Relaxed structures: ScTe3

In ScTe3, a fraction x of the Te atoms was replaced by S. Every composition used one cell of 16 atoms with 12 of these sites, and the atoms and the lattice relaxed.

ScTe3 (P21/m), relaxed in r2SCAN+D3(BJ) (VASP):
{"group": "P2_1/m", "cell": {"a": 4.208, "b": 4.255, "c": 12.63, "beta": 99.59}, "sites": [["Sc", "2e", 0.1721, 0.75, 0.344], ["Te", "2e", 0.0751, 0.25, 0.1502], ["Te", "2e", 0.2923, 0.75, 0.5847], ["Te", "2e", 0.4252, 0.25, 0.8505]]}

ScTe3 (P21/m), relaxed in rev-vdW-DF2 (VASP):
{"group": "P2_1/m", "cell": {"a": 4.242, "b": 4.262, "c": 12.56, "beta": 99.72}, "sites": [["Sc", "2e", 0.1712, 0.25, 0.3424], ["Te", "2e", 0.0747, 0.75, 0.1491], ["Te", "2e", 0.2924, 0.25, 0.5849], ["Te", "2e", 0.4256, 0.75, 0.8515]]}

Sc2Te5S (Cm), unstable to distortion according to a learned potential, relaxed in rev-vdW-DF2 (VASP):
{"group": "Cm", "cell": {"a": 8.535, "b": 8.296, "c": 12.338, "beta": 99.29}, "sites": [["S", "2a", 0.0553, 0, 0.583], ["S", "2a", 0.1776, 0, 0.1741], ["Sc", "2a", 0.0147, 0, 0.3594], ["Sc", "2a", 0.4496, 0, 0.3336], ["Sc", "4b", 0.2534, 0.218, 0.6505], ["Te", "2a", 0.0109, 0.5, 0.5817], ["Te", "2a", 0.1455, 0.5, 0.1323], ["Te", "2a", 0.3291, 0.5, 0.835], ["Te", "2a", 0.3295, 0, 0.8579], ["Te", "4b", 0.0796, 0.2479, 0.8501], ["Te", "4b", 0.2443, 0.2686, 0.4153], ["Te", "4b", 0.4166, 0.263, 0.1555]]}

ScTeS2 (P21/m), relaxed in r2SCAN+D3(BJ) (VASP):
{"group": "P2_1/m", "cell": {"a": 3.847, "b": 3.747, "c": 11.814, "beta": 99.35}, "sites": [["S", "2e", 0.0863, 0.75, 0.1718], ["S", "2e", 0.2919, 0.25, 0.584], ["Sc", "2e", 0.1805, 0.25, 0.3607], ["Te", "2e", 0.4249, 0.75, 0.8506]]}

ScTeS2 (P21/m), relaxed in rev-vdW-DF2 (VASP):
{"group": "P2_1/m", "cell": {"a": 3.869, "b": 3.757, "c": 11.784, "beta": 99.4}, "sites": [["S", "2e", 0.087, 0.75, 0.1721], ["S", "2e", 0.292, 0.25, 0.5843], ["Sc", "2e", 0.1805, 0.25, 0.3604], ["Te", "2e", 0.4249, 0.75, 0.8518]]}

Sc4Te3S9 (Cm), relaxed in rev-vdW-DF2 (VASP):
{"group": "Cm", "cell": {"a": 7.589, "b": 7.418, "c": 11.734, "beta": 99.29}, "sites": [["S", "2a", 0.0186, 0.5, 0.5825], ["S", "2a", 0.0227, 0, 0.5829], ["S", "2a", 0.1679, 0, 0.1714], ["S", "2a", 0.3273, 0.5, 0.8278], ["S", "2a", 0.3367, 0, 0.829], ["S", "4b", 0.2285, 0.2543, 0.414], ["S", "4b", 0.418, 0.25, 0.1717], ["Sc", "2a", 0.4521, 0, 0.3544], ["Sc", "2a", 0.4753, 0.5, 0.3545], ["Sc", "4b", 0.2849, 0.2498, 0.6397], ["Te", "2a", 0.1592, 0.5, 0.1363], ["Te", "4b", 0.0887, 0.2463, 0.8552]]}

ScS3 (P21/m), relaxed in r2SCAN+D3(BJ) (VASP):
{"group": "P2_1/m", "cell": {"a": 3.51, "b": 3.525, "c": 11.35, "beta": 98.89}, "sites": [["S", "2e", 0.0746, 0.25, 0.1488], ["S", "2e", 0.2939, 0.75, 0.588], ["S", "2e", 0.4255, 0.25, 0.8513], ["Sc", "2e", 0.1711, 0.75, 0.3418]]}

ScS3 (P21/m), relaxed in rev-vdW-DF2 (VASP):
{"group": "P2_1/m", "cell": {"a": 3.526, "b": 3.542, "c": 11.299, "beta": 98.97}, "sites": [["S", "2e", 0.0744, 0.25, 0.1485], ["S", "2e", 0.2936, 0.75, 0.5874], ["S", "2e", 0.4257, 0.25, 0.8518], ["Sc", "2e", 0.1711, 0.75, 0.342]]}
